Relaxed structures: LuPt on amorphous Al2O3

The learned potential PET-MAD made the oxide and the electrode by melting and quenching. DFT then relaxed the atoms toward forces of 0.1 eV/Å.

A periodic stack of oxide and electrode (Al58Lu27O87Pt27), relaxed in r2SCAN:
199
Lattice="10.5 0 0 0 10.5 0 0 0 27.9342" pbc="T T T"
Al 9.136 3.713 0.048
Al 2.282 5.899 0.087
O 0.636 6.45 0.34
O 8.798 1.915 0.504
Al 1.445 2.704 0.452
O 8.512 8.04 0.503
Al 8.431 9.85 0.492
Al 4.599 0.956 0.596
O 3.191 2.07 0.596
O 8.882 5.522 0.702
O 6.165 6.276 0.661
O 0.136 3.696 1.212
O 0.889 0.997 1.293
Al 4.88 5.258 1.386
O 2.439 8.974 1.492
O 3.284 5.95 1.64
Al 7.321 7.219 1.557
Al 10.303 5.324 1.86
O 8.26 0.003 2.141
O 5.543 0.954 2.099
Al 8.773 1.724 2.303
O 6.5 8.525 2.365
O 7.612 2.988 2.695
O 5.461 4.296 2.705
Al 0.848 0.735 3.005
O 0.893 6.071 3.038
Al 6.528 10.153 3.035
O 7.222 6.362 3.089
Al 2.161 9.128 3.14
Al 6.031 2.275 3.262
Al 2.617 6.175 3.254
Al 7.533 4.654 3.385
O 0.377 9.537 3.43
O 10.151 1.904 3.519
O 9.303 4.98 3.471
O 2.466 0.334 3.698
Al 6.243 7.546 4.104
O 2.671 7.756 4.081
O 7.006 0.967 4.191
O 3.04 4.758 4.159
O 4.799 2.585 4.441
O 5.546 9.248 4.393
Al 4.849 4.441 4.485
Al 10.434 5.825 4.571
O 5.023 6.329 4.762
O 6.74 4.289 4.918
Al 10.441 9.14 5.118
Al 10.466 2.725 5.171
O 0.624 4.422 5.441
O 0.227 7.394 5.383
Al 2.392 0.584 5.496
O 7.323 7.545 5.578
O 1.444 1.991 5.689
O 9.005 9.961 5.736
Al 7.662 0.97 5.849
Al 2.412 4.514 5.835
O 8.879 2.385 5.864
Al 2.234 7.881 5.879
O 1.53 9.549 5.907
Al 5.037 9.714 6.019
O 4.021 0.686 6.2
Al 4.799 2.339 6.221
Al 7.62 3.603 6.308
O 4.047 3.962 6.331
O 2.667 6.223 6.469
Al 4.464 6.622 6.451
O 3.982 8.355 6.463
O 6.52 2.237 6.631
Al 7.89 8.897 6.596
O 6.637 10.114 6.717
O 8.337 4.984 6.99
Al 7.457 6.429 7.044
O 5.759 6.247 7.561
O 8.259 7.792 7.877
Lu 5.317 5.658 9.633
Pt 5.791 2.844 9.663
Lu 9.095 8.073 9.815
Lu 1.917 6.535 9.887
Pt 3.043 3.947 9.991
Pt 9.468 0.273 10.102
Lu 1.821 1.362 10.282
Lu 6.596 0.282 10.423
Pt 9.841 5.409 10.364
Pt 1.177 9.167 10.459
Pt 4.062 7.999 10.646
Lu 8.754 2.845 10.727
Pt 3.963 0.072 11.397
Pt 6.752 8.161 11.393
Pt 6.712 4.531 11.698
Lu 4.537 2.794 12.07
Lu 1.267 4.304 12.179
Pt 0.706 7.026 12.361
Pt 0.392 1.66 12.581
Lu 8.479 6.373 12.63
Lu 8.954 10.044 12.731
Pt 7.099 1.79 12.843
Lu 4.71 6.516 12.874
Lu 2.069 9.271 13.072
Pt 9.243 3.695 13.583
Lu 5.451 10.212 13.816
Pt 2.975 1.323 13.859
Pt 3.32 4.39 14.254
Pt 6.569 4.231 14.353
Pt 6.771 7.713 14.508
Pt 9.767 7.99 14.683
Lu 1.619 6.453 15.027
Lu 0.99 2.785 15.23
Pt 3.96 8.176 15.162
Pt 10.28 0.119 15.507
Lu 8.116 1.923 15.472
Lu 4.665 2.597 15.814
Lu 8.67 5.537 15.765
Lu 5.283 5.795 16.096
Lu 2.709 10.429 16.34
Lu 8.03 9.096 16.586
Pt 5.575 0.043 16.718
Pt 0.03 4.264 17.509
Pt 2.25 7.723 17.457
Pt 2.538 2.407 17.716
Lu 10.475 1.281 18.02
Pt 7.264 6.556 18.033
Pt 7.728 1.126 18.131
Lu 4.863 8.26 18.085
Lu 10.108 7.053 18.351
Pt 5.253 4.466 18.505
Lu 2.545 5.185 18.483
Lu 8.125 3.789 18.772
Lu 5.082 1.664 19.014
Al 6.414 5.375 20.497
O 9.909 7.183 20.512
O 2.295 5.605 20.586
O 7.995 4.599 20.948
O 5.817 1.366 20.98
O 6.703 7.037 21.21
Al 0.838 6.396 21.294
Al 8.431 7.704 21.494
Al 3.666 5.059 21.607
O 5.324 4.334 21.684
O 7.963 9.355 21.749
Al 6.752 0.083 21.873
O 0.207 4.885 22.093
Al 5.727 2.634 22.381
Al 8.964 4.858 22.399
O 4.013 6.706 22.372
Al 5.54 7.679 22.413
O 5.293 9.483 22.578
O 1.296 7.367 22.702
O 2.812 4.148 22.933
O 7.11 1.458 23
O 4.271 1.768 23.037
O 9.016 6.702 22.988
Al 1.135 4.43 23.515
Al 4.292 0.068 23.616
O 8.875 3.648 23.618
Al 2.712 6.751 23.7
O 6.347 6.901 23.786
Al 2.891 2.434 23.977
O 2.589 0.352 24.119
O 5.841 3.54 24.093
Al 8.184 2.176 24.192
Al 10.392 7.153 24.163
O 1.179 2.862 24.29
Al 5.7 5.281 24.384
O 1.194 5.882 24.569
O 3.104 8.236 24.698
O 0.19 8.942 24.695
O 9.543 1.124 24.878
O 4.066 5.866 24.853
Al 1.879 9.509 24.985
O 5.256 0.313 25.092
Al 5.476 2.127 25.332
Al 7.333 7.384 25.267
O 7.721 9.203 25.293
Al 9.325 9.916 25.422
O 3.755 2.721 25.517
Al 0.065 2.466 25.589
O 7.24 2.046 25.665
O 6.768 5.661 25.791
O 9.173 7.01 25.782
Al 4.197 7.306 25.813
O 5.735 8.044 26.128
Al 6.081 9.772 26.295
O 9.776 3.741 26.392
O 1.925 9.673 26.78
O 1.032 1.769 26.873
Al 3.755 3.208 27.219
O 9.758 10.001 27.211
O 5.375 2.018 27.305
Al 6.458 5.049 27.347
O 3.217 7.234 27.261
Al 7.233 1.926 27.434
O 7.09 0.068 27.539
Al 9.558 6.813 27.521
Al 0.797 0.222 27.647
O 2.254 4.184 27.585
O 4.78 4.557 27.684
O 4.54 9.9 27.689
O 7.349 3.683 27.796
Al 3.112 8.911 27.888

A periodic stack of oxide and electrode (Al58Lu27O87Pt27), relaxed in r2SCAN:
199
Lattice="10.5 0 0 0 10.5 0 0 0 27.1336" pbc="T T T"
O 10.026 1.271 -0.002
O 7.206 2.86 0.304
O 2.429 1.776 0.362
O 7.034 7.892 0.545
Al 2.521 8.223 0.472
Al 8.353 1.583 0.769
O 4.297 8.277 0.852
O 2.114 9.841 0.887
Al 0.329 10.17 1.034
Al 6.926 4.569 1.131
O 0.38 3.5 1.187
O 5.125 3.923 1.156
Al 1.427 5.056 1.273
O 2.065 6.918 1.531
O 10.249 8.773 1.845
Al 2.573 0.846 1.93
O 10.342 5.73 1.928
O 6.4 5.986 2.227
Al 9.717 4.123 2.341
Al 7.163 7.571 2.338
O 8.66 1.409 2.419
O 0.857 0.803 2.501
O 7.99 4.246 2.494
Al 4.063 3.744 2.596
O 2.639 4.78 2.641
Al 4.47 8.714 2.594
Al 10.298 7.322 2.718
O 3.548 2.094 2.971
O 6.178 8.898 3.044
O 3.658 10.191 3.056
Al 2.559 6.471 3.167
O 8.612 7.388 3.316
Al 10.032 1.501 3.454
O 4.054 7.264 3.574
O 10.143 3.296 3.838
Al 6.797 4.961 3.788
O 5.109 4.232 3.967
O 1.072 6.92 3.959
Al 4.026 0.978 4.301
O 5.86 0.946 4.643
Al 6.322 9.7 4.688
O 6.706 6.497 4.83
O 9.64 0.799 5.04
O 7.59 3.734 4.952
Al 5.034 7.081 5.135
Al 8.406 7.273 5.15
Al 9.327 4.088 5.233
O 9.444 5.793 5.33
O 7.829 9.149 5.322
O 2.733 3.465 5.521
O 4.956 8.839 5.475
Al 6.668 2.33 5.555
Al 4.272 4.198 5.622
Al 0.783 6.893 5.731
O 9.98 8.108 5.809
O 3.353 0.554 5.896
Al 9.423 9.728 5.912
O 4.245 5.885 6.105
O 2.281 7.936 6.129
O 5.367 3.102 6.44
O 10.22 3.186 6.491
Al 3.403 9.279 6.485
Al 9.432 1.627 6.71
Al 1.478 3.677 6.701
O 1.334 5.486 6.748
O 7.698 1.848 6.894
O 9.996 0.095 7.366
Al 3.358 1.208 7.721
Lu 2.897 6.583 7.831
O 1.935 2.398 7.924
Pt 6.755 8.028 7.901
Lu 6.245 3.118 8.448
Pt 3.573 9.454 8.892
Lu 0.796 10.386 9.099
Lu 8.901 7.431 9.497
Lu 6.451 10.151 9.499
Pt 4.142 4.727 9.562
Pt 1.19 7.807 9.756
Pt 4.51 1.59 9.889
Lu 2.041 3.046 10.098
Pt 7.603 4.878 10.133
Lu 5.636 6.955 10.089
Pt 9.029 10.308 10.637
Lu 9.111 2.644 10.937
Pt 0.119 4.934 11.029
Lu 2.622 6.218 11.551
Pt 7.454 8.479 11.818
Lu 5.382 3.95 11.91
Pt 0.734 1.027 11.988
Lu 4.065 9.686 12.019
Lu 0.164 8.593 12.17
Pt 3.324 1.916 12.364
Lu 8.458 5.778 12.73
Pt 4.981 7.024 12.726
Pt 7.661 3.04 13.261
Lu 8.66 0.45 13.439
Pt 0.653 6.204 13.549
Lu 0.84 3.442 13.593
Pt 2.393 8.216 13.779
Pt 3.702 3.771 14.367
Pt 6.336 5.316 14.437
Lu 5.339 1.607 14.463
Lu 6.77 8.269 14.491
Lu 1.825 0.322 14.649
Pt 4.396 9.53 14.95
Lu 3.882 6.419 15.356
Pt 9.689 5.232 15.595
Lu 0.326 7.754 15.822
Lu 8.261 2.855 15.933
Pt 9.757 10.351 15.895
Pt 7.089 0.116 15.978
Pt 0.389 2.296 16.245
Pt 5.555 3.958 16.657
Lu 2.925 3.096 16.863
Lu 7.414 6.103 16.866
Pt 3.896 0.503 17.155
Pt 5.369 7.991 17.178
Pt 2.09 6.144 17.523
Lu 6.203 1.524 18.22
Lu 10.44 4.465 18.151
Lu 2.699 8.8 18.212
Pt 7.711 3.754 18.498
Lu 4.571 5.694 18.579
Al 3.443 0.818 19.674
O 2.111 10.065 19.924
O 7.282 0.635 19.973
O 8.083 8.526 20.016
O 4.965 2.029 20.077
O 0.056 3.723 20.239
Al 9.094 2.633 20.302
O 9.923 0.985 20.389
O 4.968 4.718 20.498
O 2.565 2.227 20.576
Al 8.646 10.094 20.575
O 4.639 10.223 20.891
Al 5.951 0.91 21.044
Al 4.037 3.27 20.973
Al 0.783 10.464 20.971
Al 1.416 3.416 21.222
O 5.728 7.388 21.221
Al 7.6 7.398 21.151
O 10.229 9.152 21.402
O 2.632 4.634 21.543
O 7.53 5.586 21.544
Al 5.76 5.679 21.662
Al 4.749 8.753 21.802
O 8.646 2.889 22.179
O 8.312 10.407 22.375
O 6.347 1.753 22.479
O 1.34 0.321 22.726
Al 8.44 4.579 22.7
O 4.265 3.182 22.789
O 8.15 7.771 22.79
O 0.929 3.066 22.92
O 3.375 8.751 22.969
Al 9.41 9.05 22.984
Al 3.479 4.727 23.063
Al 8.005 1.433 23.234
O 5.755 9.216 23.223
O 5.013 5.65 23.285
O 9.842 5.212 23.587
Al 1.894 9.39 23.633
Al 0.695 1.568 23.801
Al 5.382 2.279 23.896
O 0.417 8.497 23.929
Al 7.095 8.449 24.039
Al 0.74 4.332 24.138
O 9.566 1.148 24.338
O 7.517 4.693 24.266
O 2.326 5.163 24.313
Al 4.36 9.719 24.287
O 4.267 1.003 24.409
O 6.879 1.46 24.759
O 8.454 9.275 24.768
Al 5.899 5.368 24.876
O 1.64 1.931 25.233
O 6.741 7.117 25.213
O 2.728 9.843 25.181
O 5.267 3.662 25.297
Al 8.993 4.967 25.341
O 10.369 3.839 25.635
Al 0.294 7.963 25.608
O 5.478 9.324 25.705
Al 9.222 0.075 25.796
O 9.572 6.71 25.849
Al 3.092 1.047 25.919
Al 2.853 5.839 25.898
Al 6.267 0.404 26.042
O 4.582 6.309 25.993
O 1.932 7.388 26.11
Al 8.001 7.042 26.519
O 10.437 9.437 26.463
Al 5.448 7.804 26.677
O 4.898 1.248 26.827
Al 0.88 2.644 26.824
O 7.747 5.308 26.82
O 7.763 0.216 26.929
Al 5.483 2.892 26.902
O 2.206 4.635 26.919

A periodic stack of oxide and electrode (Al58Lu27O87Pt27), relaxed in r2SCAN:
199
Lattice="10.5 0 0 0 10.5 0 0 0 27.6423" pbc="T T T"
O 8.924 8.532 0.237
O 6.665 0.171 0.488
O 1.133 0.826 0.471
O 6.362 7.564 0.643
O 8.84 1.992 0.673
Al 7.074 6.002 0.905
Al 7.255 9.027 0.882
Al 10.017 7.304 1.002
Al 2.698 1.477 1.435
Al 10.369 1.587 1.418
Al 3.992 6.169 1.368
O 5.549 5.149 1.508
Al 2.437 8.752 1.707
O 8.639 6.454 1.829
Al 7.687 1.077 1.941
O 0.977 7.7 1.935
O 3.759 2.794 2.1
O 2.699 5.296 2.226
O 3.827 7.75 2.322
O 6.59 2.321 2.408
O 2.776 10.422 2.394
O 1.195 2.264 2.509
Al 5.408 3.551 2.495
O 7.524 9.744 2.533
O 9.422 1.096 2.868
Al 1.581 6.164 3.33
Al 2.936 3.669 3.429
Al 8.741 6.099 3.535
O 10.427 5.837 3.933
Al 0.193 1.691 3.958
O 4.628 4.256 3.968
O 7.743 4.798 4.04
Al 2.763 0.37 4.12
Al 7.283 9.04 4.107
Al 4.035 7.922 4.178
O 2.18 7.551 4.321
O 8.457 7.683 4.35
O 5.868 8.028 4.44
O 3.099 2.056 4.542
O 1.937 4.643 4.473
O 1.061 0.264 4.671
O 3.781 9.633 4.819
O 10.369 2.976 5.061
Al 0.4 4.754 5.43
O 7.245 10.337 5.397
Al 4.645 4.966 5.561
O 4.188 6.691 5.599
Al 7.735 4.527 5.755
O 5.698 2.434 5.868
Al 8.979 7.353 6.021
Al 1.573 7.607 5.984
Al 3.996 2.272 6.086
O 10.405 8.362 6.135
Al 5.846 7.255 6.15
Al 7.086 1.527 6.258
O 6.249 5.436 6.251
O 9.16 5.581 6.263
Al 0.61 10.026 6.268
O 8.218 2.904 6.463
O 1.376 6.012 6.55
Al 3.753 9.752 6.632
O 3.632 3.976 6.703
Al 9.979 2.479 6.809
O 7.509 7.919 6.825
O 2.116 9.095 6.809
O 10.166 0.77 6.927
O 3.608 0.897 7.036
O 5.196 8.811 7.028
Al 6.811 9.534 6.991
O 0.578 3.851 7.23
Al 2.183 4.768 7.562
O 7.047 0.556 7.777
Lu 10.047 4.792 9.135
Lu 4.885 3.99 9.488
Pt 9.903 2.09 9.686
Lu 7.206 0.887 9.858
Pt 4.286 1.238 9.914
Pt 2.291 5.386 9.879
Pt 6.727 6.027 9.877
Lu 2.019 2.73 10.329
Pt 7.533 3.516 10.323
Lu 8.07 8.102 10.892
Lu 4.427 7.098 11.009
Pt 5.621 9.706 11.331
Pt 9.478 10.422 11.311
Pt 1.603 7.621 11.51
Lu 2.6 10.156 11.643
Pt 9.095 5.549 11.756
Pt 3.874 4.541 12.212
Lu 9.297 2.622 12.331
Lu 4.898 1.929 12.523
Lu 1.1 5.211 12.587
Lu 6.595 4.938 12.661
Pt 1.639 2.426 12.988
Pt 6.514 7.775 13.158
Pt 0.413 9.427 13.398
Lu 7.815 10.279 13.497
Pt 4.625 9.811 13.853
Lu 9.296 7.137 14.101
Lu 2.554 7.768 14.147
Pt 7.332 2.352 14.499
Pt 4.637 5.963 14.654
Lu 2.284 0.574 14.863
Pt 9.912 1.078 14.869
Lu 2.864 3.943 14.976
Pt 0.883 6.088 15.637
Lu 9.76 3.717 15.813
Lu 6.149 7.925 15.915
Lu 5.453 0.892 16.006
Lu 6.086 4.185 16.161
Pt 8.22 6.116 16.544
Pt 3.454 9.105 16.576
Lu 0.538 8.953 16.655
Pt 3.636 2.493 17.166
Lu 3.296 6.446 17.229
Lu 8.649 0.781 17.315
Pt 1.174 1.162 17.25
Pt 1.605 4.261 17.577
Pt 8.562 8.521 17.889
Pt 6.117 9.715 18.013
Pt 8.306 3.816 18.171
Lu 10.127 6.06 18.522
Pt 5.597 3.114 18.821
Lu 3.588 0.169 18.854
Lu 6.493 5.772 18.929
Lu 0.156 2.624 19.273
O 9.157 1.077 19.558
Al 7.676 2.127 20.027
Al 8.608 9.88 20.126
O 2.642 9.469 20.574
O 9.825 6.328 20.658
O 10.342 9.457 20.776
O 7.254 0.478 20.867
O 4.481 0.925 20.856
O 3.487 6.487 20.886
O 7.04 5.999 20.966
O 10.079 3.654 21.124
O 1.588 1.74 21.231
O 5.38 8.651 21.193
Al 5.782 3.405 21.311
Al 8.679 4.898 21.288
Al 3.615 8.167 21.272
Al 1.264 10.309 21.296
O 7.583 3.421 21.38
O 3.846 3.652 21.474
Al 9.889 7.883 21.511
O 8.222 8.517 21.503
Al 5.763 10.403 21.549
Al 6.763 7.595 21.648
Al 3.361 1.965 21.663
Al 3.202 5.215 22.021
Al 0.789 3.174 22.22
O 1.514 4.825 22.543
O 8.955 5.592 23.021
O 0.457 7.556 22.984
O 3.337 8.099 23.041
O 1.235 10.115 23.03
O 5.653 2.844 23.073
O 3.314 1.419 23.335
O 5.695 10.453 23.313
Al 0.229 5.842 23.389
O 6.406 7.31 23.375
O 4.233 5.477 23.535
O 0.702 2.458 23.787
Al 4.642 7.191 23.889
Al 1.759 8.566 23.966
Al 4.951 1.49 24.114
Al 1.845 0.856 24.156
Al 7.671 6.232 24.181
Al 5.292 4.158 24.274
O 6.66 5.013 24.796
Al 5.987 9.585 24.904
O 0.414 5.186 25.018
O 4.335 2.991 25.182
O 2.444 9.837 25.15
O 2.126 7.25 25.278
O 4.803 8.207 25.349
Al 0.65 3.297 25.405
O 8.785 6.852 25.445
O 7.561 9.285 25.436
O 5.281 0.54 25.62
O 1.696 1.652 25.791
O 0.032 9.452 25.915
Al 9.007 8.632 26.057
O 9.57 3.519 26.185
Al 9.453 5.39 26.335
Al 3.12 2.648 26.367
Al 1.756 5.869 26.438
Al 3.301 8.107 26.355
O 2.039 4.052 26.46
Al 1.417 10.271 26.641
O 6.528 2.674 26.909
Al 5.624 1.258 27.199
Al 8.114 3.178 27.2
O 0.194 6.2 27.377
O 3.285 6.529 27.37
O 8.038 4.976 27.453
O 3.804 1.567 27.584
O 2.547 9.128 27.605

A periodic stack of oxide and electrode (Al58Lu27O87Pt27), relaxed in r2SCAN:
199
Lattice="10.5 0 0 0 10.5 0 0 0 26.5381" pbc="T T T"
O 8.191 0.555 0.15
O 7.999 3.286 0.083
O 9.034 5.894 0.148
Al 4.972 5.272 0.412
O 5.355 3.493 0.621
Al 7.729 7.144 0.721
O 5.945 6.668 0.76
O 3.843 8.607 0.791
O 3.267 5.376 0.956
Al 2.227 7.75 1.174
O 4.512 0.878 1.286
O 0.845 6.466 1.278
Al 2.97 10.338 1.326
Al 0.695 2.269 1.363
Al 6.906 3.293 1.531
O 7.099 8.716 1.69
Al 8.423 0.78 1.849
O 1.549 3.677 1.888
Al 5.352 8.115 1.857
O 1.588 9.28 1.911
O 2.007 1.261 2.055
O 6.915 1.636 2.287
O 9.714 2.01 2.328
O 8.408 6.752 2.368
Al 2.18 5.307 2.472
Al 10.135 6.479 2.608
O 9.267 9.973 2.566
O 6.755 4.5 2.724
O 2.837 7.041 2.814
Al 5.375 0.775 2.904
Al 8.39 8.477 3.028
O 4.915 9.521 2.974
Al 2.603 2.658 3.131
Al 0.509 9.455 3.392
O 5.645 7.202 3.493
O 10.108 7.963 3.525
O 3.258 4.31 3.577
O 0.621 5.459 3.624
O 4.116 1.8 3.763
Al 6.555 5.701 3.946
Al 10.139 1.826 4.024
O 1.267 2.468 4.385
Al 3.167 7.712 4.433
Al 5.862 8.919 4.432
O 6.253 0.343 4.528
O 10.389 0.214 4.703
O 7.65 8.519 4.685
O 1.781 8.841 4.656
O 8.727 2.442 4.98
Al 3.792 4.78 5.193
O 7.862 5.862 5.218
Al 0.847 5.835 5.315
O 5.507 5.087 5.385
O 2.646 6.176 5.394
Al 4.274 1.72 5.513
O 4.434 8.558 5.463
Al 7.188 1.449 5.558
O 10.387 7.155 6.034
Al 8.426 7.411 5.971
Al 1.536 2.882 6.097
O 3.283 3.26 6.087
O 0.445 4.342 6.135
Al 1.05 8.524 6.222
Al 9.888 0.439 6.437
O 3.348 0.578 6.393
O 5.776 2.183 6.35
Al 9.446 3.401 6.355
O 8.147 0.505 6.675
Al 6.852 5.286 6.741
O 0.121 2.031 6.844
Al 3.809 9.45 6.958
O 8.076 3.948 7.213
O 0.05 9.559 7.186
O 2.422 8.297 7.268
Pt 7.448 7.306 8.252
Lu 4.706 2.555 8.364
Lu 7.171 10.135 8.431
Lu 9.916 8.288 8.829
Pt 5.589 5.385 8.973
Lu 2.797 7.283 9.106
Pt 4.596 9.946 9.201
Lu 7.957 3.491 9.348
Pt 3.079 4.476 9.544
Pt 0.444 5.711 9.463
Pt 9.247 0.934 9.885
Lu 0.982 2.559 9.945
Pt 6.183 1.565 10.379
Lu 5.562 7.955 10.766
Pt 8.241 9.053 10.925
Lu 8.537 6.321 11.082
Lu 5.291 4.223 11.489
Pt 9.68 3.854 11.617
Lu 3.795 0.589 11.763
Lu 1.652 5.308 11.835
Lu 0.341 9.84 11.844
Pt 2.733 8.441 12.128
Lu 8.214 1.649 12.316
Pt 1.47 1.984 12.56
Pt 6.414 9.928 12.76
Pt 6.466 6.563 12.994
Pt 5.659 2.053 13.362
Pt 3.845 5.869 13.562
Pt 9.699 5.886 13.591
Lu 8.441 8.349 14.141
Pt 9.629 0.437 14.348
Lu 4.739 8.53 14.303
Lu 3.409 3.268 14.388
Lu 1.822 0.03 14.624
Lu 10.39 3.289 14.584
Lu 6.924 4.362 14.584
Lu 1.496 7.099 14.554
Lu 6.903 0.618 15.512
Pt 6.775 6.722 16.095
Pt 1.628 4.882 16.275
Pt 1.802 2.154 16.354
Lu 4.121 6.147 16.48
Pt 2.838 8.634 16.515
Pt 0.249 8.806 16.523
Pt 8.375 3.17 16.609
Lu 9.457 5.981 16.626
Pt 5.543 9.005 16.99
Pt 8.175 9.03 17.013
Lu 9.969 0.865 17.204
Pt 3.903 3.606 17.379
Lu 3.734 0.49 17.487
Pt 6.033 1.958 17.707
Lu 6.586 4.616 18.14
O 9.569 6.458 18.76
Al 9.837 8.271 18.931
Lu 7.272 0.118 19.322
O 0.019 1.029 19.425
O 2.959 0.828 19.474
Al 3.78 2.507 19.567
O 0.916 8.838 19.92
Al 1.42 0.074 19.967
Al 9.347 5.293 20.014
O 8.593 8.787 20.125
O 7.57 4.814 20.159
O 10.322 3.81 20.302
Al 9.666 2.169 20.445
O 7.92 2.11 20.459
O 5.167 3.16 20.625
O 1.173 6.173 20.599
O 2.66 3.348 20.82
Al 1.358 4.504 20.99
O 6.251 7.387 21.006
Al 1.718 7.735 21.083
Al 6.829 3.36 21.257
O 3.406 8.4 21.391
Al 7.537 8.616 21.5
O 3.811 5.717 21.597
O 9.168 6.073 21.602
Al 4.058 4.046 21.691
Al 7.385 6.124 21.734
O 7.177 10.282 21.664
O 1.721 0.124 21.763
Al 4.671 7.17 21.855
O 9.725 1.397 22.102
Al 3.328 9.966 22.275
O 4.41 0.737 22.43
O 6.502 4.801 22.416
Al 7.993 1.019 22.598
O 0.87 4.706 22.693
O 6.795 2.285 22.781
Al 10.453 6.278 22.802
O 1.008 7.756 22.822
Al 0.664 0.882 22.951
O 7.75 7.646 22.961
O 4.482 3.549 23.326
Al 5.174 1.909 23.4
O 5.239 6.925 23.538
O 1.272 2.265 23.887
Al 5.414 5.118 23.915
O 3.232 9.234 23.921
Al 0.438 3.854 24.16
O 8.278 0.609 24.323
Al 1.551 8.696 24.329
O 0.806 10.327 24.349
O 9.831 5.935 24.398
Al 6.74 7.501 24.445
O 9.273 3.372 24.546
O 6.91 5.589 24.918
O 5.936 9.248 24.982
O 5.016 1.23 25.064
Al 4.307 9.966 25.173
O 4.275 5.076 25.317
Al 1.632 1.288 25.385
Al 8.441 4.785 25.406
Al 7.573 9.884 25.504
Al 8.861 1.935 25.645
O 1.161 4.74 25.553
O 7.96 8.138 25.717
O 1.369 7.698 25.77
Al 0.215 6.278 26.015
O 2.797 0.099 26.064
O 2.846 2.657 26.071
Al 2.775 4.423 26.057
O 0.154 1.775 26.308
Al 4.458 2.068 26.535
